Relaxed structures from a DFT study of interstitial C near the interface of SiO2 on 4H-SiC(11-20)

They can include metastable forms and reference structures, such as a clean host or a free molecule. Learned potentials proposed many of the starting structures, and made any amorphous part.

A periodic cell (C81H4O57Si106, charge +1, net moment 1 μB), relaxed in r2SCAN:
248
Lattice="10.6618 0 0 0 10.0772 0 0.455 0.5969 26.1351" pbc="T T T"
C 8.103 2.117 0.52
Si 2.805 0.158 0.617
C 2.827 2.08 0.586
C 6.42 9.523 0.616
Si 8.121 0.216 0.708
Si 4.573 5.192 0.715
C 4.554 7.081 0.66
C 10.05 7.225 0.737
Si 6.345 7.628 0.659
C 1.086 9.516 0.75
Si 1.023 2.638 0.77
Si 6.331 2.728 0.766
C 0.936 4.534 0.774
C 6.338 4.6 0.812
Si 9.923 5.356 0.777
Si 1.174 7.673 0.884
Si 9.024 2.734 2.13
Si 0.129 0.176 2.218
Si 5.451 0.154 2.159
Si 3.701 2.673 2.182
C 3.688 4.556 2.238
C 7.273 7.112 2.219
Si 3.721 7.717 2.247
Si 9.049 7.776 2.228
C 3.677 9.621 2.193
C 9.017 9.663 2.225
C 5.465 2.042 2.258
C 0.123 2.06 2.264
C 9.031 4.625 2.264
Si 1.915 5.168 2.282
Si 7.253 5.229 2.302
C 1.985 7.038 2.369
Si 2.805 0.172 3.743
C 2.799 2.064 3.74
C 8.139 2.093 3.719
C 6.362 9.621 3.724
Si 8.132 0.201 3.753
Si 1.018 2.686 3.79
Si 6.357 2.688 3.778
C 1.022 4.567 3.815
C 6.354 4.578 3.811
Si 4.583 5.205 3.776
Si 9.915 5.218 3.799
C 4.616 7.104 3.774
C 9.919 7.12 3.781
Si 1.04 7.725 3.818
Si 6.383 7.737 3.76
C 1.032 9.614 3.761
Si 0.14 0.174 5.302
Si 5.471 0.173 5.28
C 0.135 2.065 5.326
C 5.471 2.066 5.315
Si 3.692 2.689 5.287
Si 9.024 2.699 5.285
C 3.695 4.579 5.317
C 9.026 4.586 5.329
Si 1.92 5.209 5.331
Si 7.25 5.215 5.329
C 1.928 7.105 5.346
C 7.259 7.111 5.31
Si 3.706 7.73 5.303
Si 9.03 7.74 5.311
C 3.695 9.619 5.291
C 9.02 9.631 5.299
Si 2.807 0.174 6.831
Si 8.136 0.179 6.835
C 2.804 2.068 6.834
C 8.135 2.073 6.838
Si 6.358 2.693 6.848
Si 4.588 5.213 6.847
C 4.593 7.107 6.843
Si 6.367 7.735 6.839
C 1.029 9.622 6.849
C 6.36 9.622 6.833
Si 1.027 2.693 6.856
C 1.032 4.581 6.87
C 6.362 4.582 6.868
Si 9.919 5.217 6.853
C 9.922 7.113 6.854
Si 1.037 7.734 6.862
C 5.47 2.07 8.394
C 10.799 2.072 8.405
Si 3.692 2.692 8.368
Si 9.024 2.697 8.378
C 3.701 4.581 8.392
C 9.032 4.585 8.393
Si 1.926 5.215 8.394
Si 7.258 5.217 8.389
C 1.928 7.11 8.4
C 7.26 7.111 8.386
Si 3.704 7.732 8.371
Si 9.034 7.738 8.383
C 3.694 9.62 8.379
C 9.023 9.626 8.382
Si 5.47 10.252 8.372
Si 10.8 10.256 8.383
C 2.799 2.066 9.906
C 8.132 2.073 9.928
Si 1.024 2.697 9.941
Si 6.358 2.693 9.929
C 1.042 4.584 9.942
C 6.371 4.583 9.94
Si 4.596 5.213 9.919
Si 9.929 5.218 9.914
C 4.602 7.106 9.905
C 9.931 7.112 9.927
Si 1.042 7.739 9.926
Si 6.375 7.737 9.912
C 1.023 9.63 9.932
C 6.357 9.625 9.922
Si 2.801 10.25 9.912
Si 8.134 10.255 9.914
Si 3.683 2.687 11.425
Si 3.713 7.723 11.425
C 5.459 2.074 11.481
C 10.784 2.088 11.512
Si 9.015 2.697 11.459
C 3.715 4.57 11.467
C 9.046 4.588 11.459
Si 1.946 5.22 11.463
Si 7.275 5.221 11.453
C 1.94 7.112 11.463
C 7.289 7.116 11.46
Si 9.063 7.747 11.461
C 3.69 9.611 11.461
C 9.016 9.631 11.46
Si 5.455 10.257 11.452
Si 10.793 10.266 11.468
C 2.747 2.039 12.911
C 4.658 7.049 12.911
C 8.099 2.056 13.008
Si 6.347 2.69 13.024
C 1.099 4.629 13.037
C 6.389 4.576 13.038
Si 4.611 5.179 12.998
Si 9.983 5.243 12.952
C 9.963 7.122 13.016
Si 1.085 7.758 13.009
Si 6.387 7.751 12.963
C 1.009 9.627 13.008
C 6.315 9.644 13.003
Si 2.773 10.234 12.989
Si 8.099 10.233 12.992
Si 1.028 2.729 13.053
Si 3.566 2.598 14.418
Si 7.39 5.31 14.416
Si 3.866 7.699 14.406
Si 9.008 2.727 14.45
C 9.102 4.61 14.478
C 2.086 7.228 14.537
C 3.731 9.542 14.497
C 8.996 9.559 14.48
Si 10.713 10.217 14.509
C 10.748 2.033 14.584
C 5.365 2.087 14.556
C 3.699 4.52 14.57
Si 1.986 5.357 14.57
C 7.262 7.162 14.55
Si 9.048 7.705 14.553
Si 5.453 10.258 14.58
H 8.515 9.945 15.387
H 2.92 2.117 15.658
O 4.784 7.263 15.745
O 5.559 2.823 15.826
O 1.01 5.059 15.824
O 3.079 9.481 15.828
O 6.204 9.528 15.846
Si 10.072 5.312 15.934
O 9.72 6.915 15.875
O 0.574 9.476 15.866
O 0.391 2.409 15.989
O 8.497 2.363 15.982
Si 4.768 4.29 16.045
Si 6.292 7.898 16.003
Si 1.792 8.416 15.985
C 6.598 4.923 16.156
Si 9.755 2.783 16.962
O 9.718 4.403 17.235
O 7.186 4.918 17.177
O 1.645 7.614 17.365
O 4.152 4.55 17.487
O 6.9 7.573 17.46
O 9.725 2.042 18.356
Si 1.69 7.799 18.976
Si 7.103 8.198 18.966
O 8.557 8.921 18.999
Si 4.417 4.203 19.06
O 3.29 7.959 19.238
O 5.778 9.125 19.164
O 4.044 2.667 19.275
O 0.593 8.945 19.343
O 5.971 4.378 19.412
O 3.492 10.348 19.703
Si 9.268 2.119 19.91
O 1.307 6.503 19.875
Si 4.332 9.007 19.891
O 7.709 2.502 20.026
O 3.529 5.155 19.965
Si 9.802 9.227 20.021
O 7.121 7.132 20.165
Si 3.236 1.719 20.287
O 1.683 2.135 20.259
O 9.629 0.676 20.496
Si 6.824 3.709 20.626
O 10.077 3.207 20.772
Si 2.321 5.713 20.874
O 7.705 4.882 21.28
Si 0.899 3.02 21.364
O 9.707 8.392 21.389
O 4.578 8.63 21.436
O 1.534 4.491 21.551
Si 7.131 6.354 21.59
O 3.692 1.78 21.828
O 5.813 3.206 21.753
O 2.969 6.629 22.041
O 5.61 6.32 22.158
Si 4.38 7.349 22.404
Si 4.993 2.189 22.681
O 8.074 6.999 22.731
O 0.977 2.269 22.805
Si 8.971 8.341 22.824
O 5.885 0.898 22.991
O 7.986 9.576 23.13
Si 7.185 0.656 23.925
O 8.062 2.026 23.923
O 4.415 7.873 23.923
O 4.548 2.901 24.046
O 10.12 8.264 23.967
O 10.039 3.769 24.056
Si 0.851 3.117 24.179
O 2.226 3.994 24.341
O 7.59 4.564 24.43
Si 8.636 3.301 24.743
Si 3.642 3.662 25.127
Si 3.964 8.348 25.387
Si 10.302 8.976 25.401
O 6.473 10.47 25.385
O 4.315 5.095 25.532
Si 7.769 5.796 25.501
O 7.45 7.42 25.463
O 0.971 9.95 25.522
O 3.874 9.988 25.479
O 9.151 10.115 25.521
O 0.753 2.444 25.651
H 6.015 2.883 25.741
O 9.378 5.652 25.678
O 2.476 7.739 25.706
H 1.918 5.526 26.038

A periodic cell (C81H4O57Si106, charge +1, net moment 1 μB), relaxed in r2SCAN:
248
Lattice="10.6618 0 0 0 10.0772 0 0.455 0.5969 26.1351" pbc="T T T"
C 8.104 2.112 0.519
Si 2.804 0.155 0.61
C 2.825 2.078 0.576
C 6.417 9.518 0.614
Si 8.118 0.211 0.709
Si 4.57 5.188 0.714
C 4.55 7.077 0.656
C 10.048 7.22 0.746
Si 6.342 7.623 0.661
C 1.084 9.514 0.749
Si 1.02 2.634 0.758
Si 6.33 2.724 0.766
C 0.934 4.53 0.772
C 6.335 4.596 0.814
Si 9.92 5.352 0.78
Si 1.173 7.67 0.887
Si 9.023 2.732 2.131
Si 0.126 0.175 2.217
Si 5.448 0.153 2.158
Si 3.698 2.671 2.178
C 3.685 4.555 2.238
C 7.269 7.11 2.223
Si 3.719 7.716 2.246
Si 9.045 7.773 2.234
C 3.674 9.62 2.19
C 9.014 9.661 2.226
C 5.463 2.041 2.258
C 0.122 2.059 2.257
C 9.028 4.623 2.268
Si 1.912 5.165 2.283
Si 7.249 5.226 2.305
C 1.982 7.036 2.372
Si 2.802 0.173 3.741
C 2.796 2.065 3.739
C 8.137 2.094 3.72
C 6.358 9.621 3.724
Si 8.129 0.201 3.753
Si 1.015 2.686 3.788
Si 6.353 2.688 3.779
C 1.018 4.567 3.819
C 6.351 4.578 3.816
Si 4.579 5.205 3.779
Si 9.912 5.218 3.805
C 4.612 7.105 3.776
C 9.916 7.12 3.788
Si 1.037 7.724 3.821
Si 6.38 7.737 3.762
C 1.029 9.614 3.761
Si 0.136 0.176 5.302
Si 5.467 0.175 5.28
C 0.132 2.067 5.326
C 5.468 2.068 5.318
Si 3.688 2.691 5.288
Si 9.021 2.702 5.288
C 3.691 4.581 5.321
C 9.022 4.589 5.339
Si 1.916 5.21 5.337
Si 7.245 5.216 5.336
C 7.255 7.113 5.314
Si 3.701 7.732 5.306
Si 9.025 7.742 5.316
C 3.691 9.621 5.291
C 9.016 9.633 5.299
C 1.924 7.106 5.352
Si 2.803 0.178 6.831
Si 8.131 0.184 6.832
C 2.801 2.072 6.837
C 8.132 2.079 6.841
C 4.587 7.111 6.848
Si 6.362 7.739 6.842
C 1.025 9.626 6.849
C 6.355 9.627 6.833
Si 1.023 2.696 6.859
Si 6.354 2.698 6.853
C 1.028 4.585 6.88
C 6.359 4.587 6.876
Si 4.583 5.216 6.855
Si 9.915 5.22 6.868
C 9.917 7.117 6.863
Si 1.032 7.738 6.868
C 5.465 2.077 8.4
C 10.794 2.078 8.411
Si 3.687 2.698 8.375
Si 9.02 2.705 8.384
C 3.696 4.586 8.402
C 9.029 4.594 8.415
Si 1.921 5.218 8.409
Si 7.251 5.222 8.403
C 1.922 7.115 8.409
C 7.253 7.117 8.39
Si 3.698 7.737 8.376
Si 9.027 7.744 8.389
C 3.689 9.625 8.379
C 9.018 9.632 8.377
Si 5.464 10.26 8.372
Si 10.796 10.262 8.381
C 2.794 2.073 9.912
C 8.128 2.086 9.932
Si 1.021 2.703 9.949
Si 6.35 2.704 9.938
Si 4.59 5.218 9.934
Si 9.926 5.226 9.946
C 4.593 7.112 9.913
C 9.927 7.12 9.942
Si 1.038 7.745 9.936
Si 6.366 7.746 9.915
C 1.018 9.635 9.928
C 6.349 9.635 9.921
Si 2.796 10.257 9.912
Si 8.127 10.266 9.901
C 1.037 4.591 9.964
C 6.369 4.593 9.956
Si 3.675 2.695 11.439
Si 3.704 7.728 11.434
C 9.009 9.643 11.443
C 5.45 2.086 11.489
C 10.78 2.097 11.522
Si 9.013 2.722 11.462
C 3.706 4.577 11.483
C 9.049 4.609 11.508
Si 1.937 5.222 11.495
Si 7.266 5.226 11.485
C 1.928 7.114 11.479
C 7.28 7.124 11.46
Si 9.044 7.758 11.457
C 3.679 9.617 11.459
Si 5.439 10.271 11.45
Si 10.79 10.274 11.456
C 2.747 2.049 12.93
C 4.643 7.054 12.92
Si 8.061 10.297 12.928
C 8.081 2.099 12.985
Si 6.327 2.716 13.041
Si 4.611 5.176 13.023
Si 9.96 5.236 13.046
Si 1.089 7.752 13.028
Si 6.367 7.761 12.953
C 1.011 9.62 12.989
C 6.302 9.652 12.99
Si 2.774 10.247 12.99
Si 1.032 2.736 13.065
C 1.089 4.638 13.09
C 6.4 4.598 13.058
C 9.955 7.128 13.066
Si 3.854 7.691 14.42
Si 8.915 7.876 14.391
C 8.963 9.668 14.392
Si 10.705 10.228 14.45
Si 3.58 2.609 14.453
Si 8.973 2.697 14.464
C 7.253 7.182 14.529
C 3.723 9.535 14.493
C 10.726 2.022 14.563
C 5.369 2.057 14.576
C 3.747 4.512 14.606
C 9.066 4.605 14.608
Si 2.022 5.318 14.63
Si 7.298 5.312 14.553
C 2.064 7.207 14.573
Si 5.455 10.24 14.59
H 8.47 10.01 15.307
H 2.889 2.107 15.656
O 4.747 7.277 15.762
O 0.557 9.482 15.809
O 3.07 9.51 15.832
O 5.517 2.719 15.879
O 1.053 4.948 15.908
O 6.434 5.051 15.911
O 6.202 9.481 15.852
O 8.453 2.172 15.951
O 0.349 2.295 16.002
Si 4.994 4.296 16.02
Si 6.274 7.839 16.014
Si 1.8 8.449 15.973
Si 10.119 4.938 16.133
O 9.453 7.652 16.136
C 9.772 6.688 16.787
Si 9.682 2.448 16.996
O 9.682 4.036 17.391
O 4.332 4.607 17.441
O 1.569 7.642 17.35
O 6.936 7.47 17.451
O 9.63 1.653 18.361
Si 4.531 4.274 19.008
Si 1.699 7.803 18.969
Si 7.147 8.086 18.964
O 8.6 8.82 19.013
O 3.279 8.059 19.171
O 5.845 9.024 19.151
O 3.944 2.824 19.31
O 6.104 4.295 19.347
O 0.601 8.919 19.396
O 3.756 10.434 19.635
O 1.383 6.463 19.823
Si 9.277 1.97 19.929
O 3.741 5.343 19.897
Si 4.394 9.001 19.861
O 7.744 2.41 20.087
Si 9.805 9.145 20.078
O 7.164 7.037 20.178
Si 3.293 1.725 20.27
O 1.693 1.91 20.252
O 9.608 0.57 20.627
O 10.156 3.125 20.627
Si 6.871 3.652 20.626
Si 2.439 5.679 20.791
Si 0.96 2.928 21.274
O 1.711 4.356 21.337
O 7.733 4.816 21.326
O 9.707 8.271 21.418
O 4.567 8.582 21.405
Si 7.146 6.289 21.62
O 5.803 3.189 21.719
O 3.695 1.772 21.83
O 2.976 6.571 22.036
O 5.619 6.288 22.172
Si 4.381 7.313 22.395
Si 5 2.182 22.675
O 0.969 2.289 22.768
O 8.061 6.948 22.778
Si 8.962 8.289 22.853
O 5.899 0.894 22.983
O 7.985 9.54 23.133
Si 7.195 0.637 23.921
O 8.077 2.007 23.921
O 4.398 7.864 23.908
O 4.561 2.904 24.037
O 10.034 3.768 24.044
O 10.117 8.237 23.988
Si 0.851 3.122 24.151
O 2.23 3.995 24.313
O 7.587 4.548 24.436
Si 8.639 3.289 24.741
Si 3.642 3.661 25.113
Si 3.96 8.341 25.378
Si 10.298 8.968 25.412
O 6.474 10.459 25.38
O 4.312 5.093 25.529
Si 7.767 5.787 25.502
O 7.449 7.414 25.468
O 0.965 9.945 25.523
O 3.87 9.981 25.472
O 9.147 10.106 25.522
O 0.76 2.448 25.627
H 6.014 2.873 25.742
O 9.377 5.647 25.679
O 2.471 7.735 25.706
H 1.915 5.527 26.037

A periodic cell (C81H4O57Si106, charge +1, net moment 1 μB), relaxed in r2SCAN:
248
Lattice="10.6618 0 0 0 10.0772 0 0.455 0.5969 26.1351" pbc="T T T"
C 8.102 2.105 0.516
Si 2.803 0.148 0.608
C 2.825 2.072 0.571
C 6.416 9.511 0.616
Si 8.116 0.204 0.71
Si 4.568 5.183 0.713
C 4.549 7.072 0.658
C 10.047 7.215 0.747
Si 6.341 7.616 0.661
C 1.082 9.509 0.748
Si 1.02 2.63 0.757
Si 6.328 2.718 0.765
C 0.932 4.526 0.769
C 6.334 4.589 0.811
Si 9.918 5.347 0.778
Si 1.172 7.665 0.885
Si 9.02 2.728 2.131
Si 5.445 0.149 2.158
Si 0.125 0.171 2.218
Si 3.696 2.667 2.177
C 3.682 4.551 2.236
C 7.267 7.105 2.222
Si 3.716 7.712 2.246
Si 9.043 7.769 2.234
C 3.67 9.616 2.189
C 9.012 9.657 2.226
C 5.46 2.037 2.257
C 0.12 2.055 2.255
C 9.025 4.619 2.265
Si 1.909 5.162 2.282
Si 7.246 5.222 2.304
C 1.98 7.033 2.371
Si 2.798 0.171 3.742
C 2.792 2.063 3.737
C 8.133 2.092 3.719
C 6.354 9.62 3.724
Si 8.125 0.199 3.754
Si 1.011 2.684 3.789
Si 6.349 2.686 3.78
C 1.014 4.566 3.817
C 6.347 4.576 3.813
Si 4.575 5.203 3.778
Si 9.907 5.217 3.803
C 4.608 7.103 3.775
C 9.912 7.118 3.785
Si 1.032 7.723 3.82
Si 6.375 7.736 3.762
C 1.025 9.613 3.762
Si 0.131 0.177 5.304
Si 5.462 0.176 5.281
C 0.127 2.068 5.327
C 5.462 2.069 5.318
Si 3.683 2.692 5.289
Si 9.015 2.702 5.29
C 3.685 4.582 5.32
C 9.016 4.589 5.335
Si 1.91 5.211 5.337
Si 7.239 5.217 5.334
C 1.919 7.107 5.35
C 7.249 7.113 5.312
Si 3.696 7.732 5.306
Si 9.02 7.743 5.313
C 3.686 9.622 5.292
C 9.011 9.634 5.3
Si 2.797 0.18 6.834
Si 8.125 0.187 6.836
C 2.795 2.075 6.838
C 8.126 2.081 6.843
C 4.581 7.114 6.847
Si 6.355 7.741 6.841
C 6.349 9.63 6.834
Si 1.017 2.699 6.862
Si 6.348 2.7 6.854
C 1.02 4.588 6.879
C 6.351 4.589 6.872
Si 4.576 5.219 6.854
Si 9.907 5.223 6.863
C 9.91 7.12 6.855
Si 1.026 7.74 6.867
C 1.018 9.629 6.852
C 5.459 2.082 8.401
C 10.788 2.084 8.415
Si 3.68 2.703 8.377
Si 9.012 2.709 8.388
C 3.687 4.591 8.401
C 9.018 4.597 8.407
Si 1.912 5.225 8.408
Si 7.242 5.228 8.399
C 1.915 7.12 8.406
C 7.246 7.122 8.385
Si 3.691 7.742 8.376
Si 9.02 7.749 8.38
C 3.682 9.631 8.382
C 9.011 9.638 8.382
Si 5.458 10.264 8.375
Si 10.789 10.267 8.388
C 2.788 2.08 9.917
C 8.12 2.091 9.94
Si 6.342 2.711 9.941
C 6.357 4.599 9.949
Si 4.58 5.226 9.933
Si 9.914 5.234 9.931
C 4.586 7.119 9.91
C 9.918 7.128 9.919
Si 1.029 7.752 9.932
Si 6.359 7.752 9.912
C 1.011 9.643 9.937
C 6.343 9.642 9.924
Si 2.79 10.264 9.918
Si 8.12 10.273 9.912
Si 1.014 2.711 9.956
C 1.026 4.599 9.963
Si 3.669 2.704 11.445
C 7.272 7.134 11.45
Si 3.701 7.739 11.435
Si 9.041 7.766 11.439
C 5.447 2.096 11.496
C 10.773 2.108 11.534
Si 9.003 2.722 11.474
C 3.693 4.587 11.482
C 9.027 4.607 11.486
Si 1.928 5.236 11.492
Si 7.247 5.239 11.475
C 1.926 7.128 11.473
C 3.676 9.629 11.465
C 9.003 9.656 11.456
Si 5.44 10.28 11.458
Si 10.782 10.283 11.472
C 2.738 2.061 12.936
C 4.641 7.067 12.919
C 8.092 2.105 13.029
C 6.376 4.606 13.047
Si 4.59 5.191 13.021
Si 9.945 5.264 12.983
C 9.945 7.145 12.985
Si 1.074 7.766 13.016
Si 6.373 7.776 12.954
C 1.002 9.642 13.012
C 6.302 9.667 12.998
Si 2.769 10.256 12.998
Si 8.074 10.283 12.975
Si 6.327 2.722 13.051
Si 1.027 2.753 13.074
C 1.073 4.652 13.089
Si 3.855 7.706 14.424
C 8.981 9.626 14.444
Si 3.571 2.616 14.459
Si 8.985 2.765 14.49
Si 7.261 5.353 14.521
C 7.26 7.206 14.508
Si 8.996 7.798 14.45
C 3.718 9.547 14.5
Si 10.703 10.238 14.495
C 5.36 2.068 14.582
C 10.722 2.058 14.605
C 3.72 4.523 14.621
C 9.028 4.657 14.577
Si 1.997 5.347 14.636
C 2.062 7.228 14.564
Si 5.449 10.249 14.596
H 8.478 9.961 15.358
H 2.882 2.106 15.661
Si 10.056 5.54 15.822
O 9.777 7.117 15.762
O 4.766 7.292 15.758
O 3.059 9.508 15.831
O 5.503 2.73 15.889
O 0.928 5.065 15.893
O 6.433 5.051 15.897
O 0.561 9.527 15.868
O 6.206 9.499 15.857
O 8.452 2.278 16.012
Si 4.987 4.31 16.018
Si 6.302 7.853 15.996
Si 1.775 8.452 15.983
O 0.367 2.358 16.058
Si 9.709 2.393 17.027
O 6.986 7.484 17.427
O 1.621 7.644 17.364
O 4.348 4.621 17.452
O 9.497 5.267 17.5
C 9.368 4.116 17.857
O 9.713 1.569 18.375
Si 7.197 8.065 18.948
Si 4.568 4.251 19.005
Si 1.751 7.782 18.971
O 8.648 8.802 19.028
O 3.329 8.031 19.204
O 5.899 9.003 19.169
O 3.953 2.81 19.294
O 6.15 4.231 19.322
O 0.656 8.887 19.438
O 3.814 10.417 19.636
O 1.437 6.419 19.798
Si 9.324 1.914 19.947
O 3.813 5.318 19.928
Si 4.447 8.981 19.874
O 7.794 2.369 20.083
O 7.206 6.992 20.149
Si 9.852 9.105 20.097
O 1.723 1.873 20.249
Si 3.326 1.702 20.262
O 10.206 3.103 20.589
Si 6.906 3.611 20.62
O 9.659 0.532 20.662
Si 2.49 5.658 20.788
Si 1.005 2.904 21.269
O 1.757 4.33 21.321
O 7.759 4.786 21.311
O 9.73 8.232 21.432
O 4.613 8.575 21.423
Si 7.169 6.263 21.603
O 5.837 3.153 21.708
O 3.713 1.769 21.824
O 3.004 6.562 22.033
O 5.643 6.268 22.158
Si 4.411 7.299 22.4
Si 5.016 2.168 22.677
O 0.977 2.279 22.763
O 8.071 6.923 22.771
Si 8.969 8.266 22.859
O 5.904 0.875 22.99
O 7.991 9.52 23.13
Si 7.204 0.619 23.924
O 8.079 1.994 23.917
O 4.416 7.842 23.915
O 4.57 2.908 24.026
O 10.033 3.754 24.033
O 10.118 8.221 23.998
Si 0.852 3.115 24.148
O 2.233 3.985 24.305
O 7.588 4.538 24.434
Si 8.639 3.278 24.74
Si 3.646 3.654 25.109
Si 3.963 8.332 25.378
Si 10.296 8.961 25.417
O 6.476 10.449 25.38
O 4.312 5.088 25.526
Si 7.766 5.778 25.5
O 7.449 7.406 25.466
O 0.96 9.942 25.523
O 3.87 9.973 25.469
O 9.141 10.098 25.52
O 0.759 2.444 25.624
H 6.012 2.866 25.742
O 9.377 5.638 25.675
O 2.471 7.731 25.703
H 1.915 5.522 26.034

A periodic cell (C81H4O57Si106, charge +2), relaxed in r2SCAN:
248
Lattice="10.6618 0 0 0 10.0772 0 0.455 0.5969 26.1351" pbc="T T T"
C 8.104 2.112 0.514
Si 2.804 0.155 0.607
C 2.825 2.076 0.576
C 6.418 9.519 0.608
Si 8.118 0.212 0.702
Si 4.571 5.187 0.71
C 4.552 7.076 0.657
C 10.05 7.219 0.745
Si 6.343 7.624 0.655
C 1.086 9.513 0.747
Si 1.02 2.633 0.755
Si 6.331 2.724 0.76
C 0.935 4.529 0.768
C 6.336 4.595 0.809
Si 9.922 5.351 0.774
Si 1.173 7.669 0.885
Si 9.024 2.731 2.123
Si 0.127 0.174 2.212
Si 5.449 0.152 2.15
Si 3.7 2.67 2.173
C 3.687 4.553 2.235
C 7.271 7.109 2.217
Si 3.72 7.714 2.243
Si 9.046 7.773 2.228
C 3.676 9.618 2.188
C 9.015 9.66 2.221
C 5.464 2.039 2.253
C 0.122 2.057 2.254
C 9.029 4.621 2.263
Si 1.914 5.163 2.276
Si 7.251 5.225 2.297
C 1.985 7.034 2.37
Si 2.804 0.171 3.734
Si 8.13 0.199 3.744
C 2.798 2.062 3.736
C 8.138 2.092 3.716
C 6.36 9.619 3.719
Si 1.017 2.683 3.781
Si 6.356 2.686 3.771
C 1.02 4.564 3.815
C 6.353 4.575 3.811
Si 4.582 5.202 3.771
Si 9.914 5.216 3.796
C 4.615 7.102 3.773
C 9.918 7.117 3.783
Si 1.039 7.723 3.814
Si 6.381 7.736 3.754
C 1.031 9.612 3.758
Si 0.138 0.173 5.293
Si 5.469 0.172 5.27
C 0.134 2.063 5.323
C 5.47 2.065 5.313
Si 3.691 2.688 5.279
Si 9.024 2.699 5.278
C 3.694 4.578 5.317
C 9.025 4.585 5.333
Si 1.92 5.208 5.328
Si 7.249 5.213 5.325
C 1.927 7.103 5.347
C 7.258 7.109 5.309
Si 3.704 7.729 5.297
Si 9.028 7.739 5.304
C 3.694 9.617 5.287
C 9.019 9.63 5.293
Si 2.805 0.174 6.821
Si 8.133 0.181 6.82
C 2.803 2.068 6.833
C 8.134 2.074 6.835
Si 1.027 2.692 6.849
Si 6.357 2.694 6.842
Si 4.587 5.212 6.844
C 4.591 7.106 6.843
Si 6.364 7.735 6.829
C 1.028 9.621 6.846
C 6.358 9.623 6.828
C 1.031 4.58 6.876
C 6.362 4.583 6.871
Si 9.919 5.215 6.854
C 9.922 7.111 6.854
Si 1.036 7.734 6.857
C 5.468 2.072 8.394
C 10.797 2.073 8.406
Si 3.69 2.693 8.364
Si 9.023 2.699 8.369
C 3.7 4.581 8.398
C 9.032 4.587 8.406
Si 1.927 5.213 8.397
Si 7.255 5.216 8.39
C 1.928 7.109 8.404
C 7.258 7.112 8.384
Si 3.703 7.732 8.364
Si 9.029 7.74 8.366
C 3.693 9.62 8.374
C 9.023 9.626 8.371
Si 5.466 10.256 8.358
Si 10.8 10.257 8.371
C 2.797 2.067 9.909
C 8.13 2.079 9.924
Si 1.026 2.696 9.937
Si 6.352 2.698 9.925
Si 4.594 5.211 9.923
Si 9.932 5.212 9.926
C 4.598 7.105 9.908
C 9.939 7.108 9.921
Si 1.05 7.74 9.922
Si 6.366 7.741 9.896
C 1.022 9.628 9.928
C 6.353 9.629 9.916
Si 2.8 10.252 9.9
Si 8.128 10.263 9.883
C 1.042 4.584 9.961
C 6.373 4.587 9.95
Si 3.676 2.689 11.43
Si 9.017 2.709 11.443
Si 3.715 7.724 11.422
Si 9.041 7.756 11.395
C 9.015 9.635 11.437
Si 5.441 10.266 11.436
C 5.451 2.079 11.483
C 10.782 2.089 11.518
C 3.713 4.572 11.481
C 9.051 4.595 11.493
Si 1.945 5.214 11.485
Si 7.269 5.213 11.472
C 1.94 7.108 11.474
C 7.286 7.116 11.454
C 3.684 9.611 11.454
Si 10.798 10.269 11.451
C 2.749 2.045 12.928
C 4.654 7.045 12.922
Si 6.363 7.76 12.932
Si 8.058 10.29 12.908
C 8.078 2.083 12.975
Si 6.321 2.707 13.03
Si 4.615 5.166 13.018
Si 9.968 5.209 13.012
C 9.982 7.101 13.023
Si 1.115 7.753 13.016
C 1.012 9.619 12.999
C 6.306 9.644 12.987
Si 2.783 10.245 12.979
Si 1.034 2.723 13.055
C 1.095 4.629 13.093
C 6.408 4.59 13.055
Si 8.859 7.891 14.171
Si 8.964 2.66 14.45
Si 3.869 7.696 14.418
C 8.973 9.646 14.407
Si 3.58 2.609 14.451
C 3.727 9.538 14.483
Si 10.723 10.21 14.476
C 10.72 2.012 14.569
C 5.369 2.06 14.57
C 3.753 4.512 14.608
C 9.071 4.582 14.579
Si 2.04 5.327 14.618
Si 7.297 5.288 14.552
C 2.079 7.208 14.566
C 7.284 7.164 14.561
Si 5.455 10.247 14.583
H 8.43 9.948 15.306
H 2.889 2.113 15.658
O 4.766 7.296 15.762
O 0.521 9.419 15.833
O 3.048 9.535 15.805
O 6.221 9.5 15.84
O 8.431 2.158 15.944
O 5.533 2.722 15.868
O 1.052 5.016 15.915
O 6.442 5.053 15.916
O 0.298 2.419 15.99
Si 4.998 4.293 16.029
Si 6.283 7.866 16.039
Si 1.816 8.438 15.982
Si 10.139 4.827 16.057
C 9.757 6.629 16.788
Si 9.625 2.467 17.015
O 9.568 7.677 17.118
O 9.627 4.078 17.381
O 4.333 4.603 17.444
O 1.643 7.637 17.362
O 6.935 7.533 17.482
O 9.607 1.685 18.377
Si 4.532 4.247 19.013
Si 1.706 7.798 18.989
Si 7.102 8.156 19.013
O 8.533 8.923 19.099
O 3.283 8.012 19.236
O 5.793 9.082 19.163
O 4.016 2.76 19.273
O 6.105 4.31 19.349
O 0.561 8.894 19.359
O 3.618 10.399 19.654
O 1.36 6.45 19.812
O 3.693 5.269 19.907
Si 4.356 9.018 19.903
Si 9.276 1.998 19.964
O 7.736 2.413 20.108
Si 9.803 9.177 20.112
O 1.695 2.018 20.226
O 7.132 7.068 20.184
Si 3.278 1.74 20.264
O 10.142 3.171 20.636
Si 6.864 3.667 20.637
O 9.674 0.611 20.652
Si 2.417 5.686 20.806
Si 0.945 2.972 21.294
O 7.731 4.839 21.312
O 1.661 4.41 21.41
O 9.718 8.286 21.433
O 4.584 8.615 21.439
Si 7.133 6.304 21.625
O 5.794 3.213 21.727
O 3.696 1.784 21.815
O 2.973 6.611 22.012
O 5.605 6.29 22.167
Si 4.38 7.328 22.405
Si 4.997 2.189 22.674
O 0.964 2.286 22.764
O 8.054 6.96 22.774
Si 8.96 8.295 22.866
O 5.9 0.902 22.971
O 7.986 9.55 23.127
Si 7.191 0.646 23.916
O 8.075 2.013 23.914
O 4.403 7.856 23.92
O 4.555 2.898 24.039
O 10.035 3.769 24.039
O 10.116 8.232 23.994
Si 0.85 3.12 24.152
O 2.229 3.991 24.314
O 7.587 4.552 24.43
Si 8.639 3.293 24.737
Si 3.641 3.66 25.115
Si 3.96 8.341 25.384
Si 10.301 8.969 25.414
O 6.473 10.463 25.374
O 4.312 5.092 25.526
Si 7.768 5.788 25.498
O 7.45 7.415 25.462
O 0.968 9.945 25.521
O 3.872 9.981 25.471
O 9.149 10.107 25.518
O 0.757 2.445 25.627
H 6.013 2.874 25.737
O 9.377 5.646 25.675
O 2.472 7.733 25.707
H 1.917 5.525 26.033
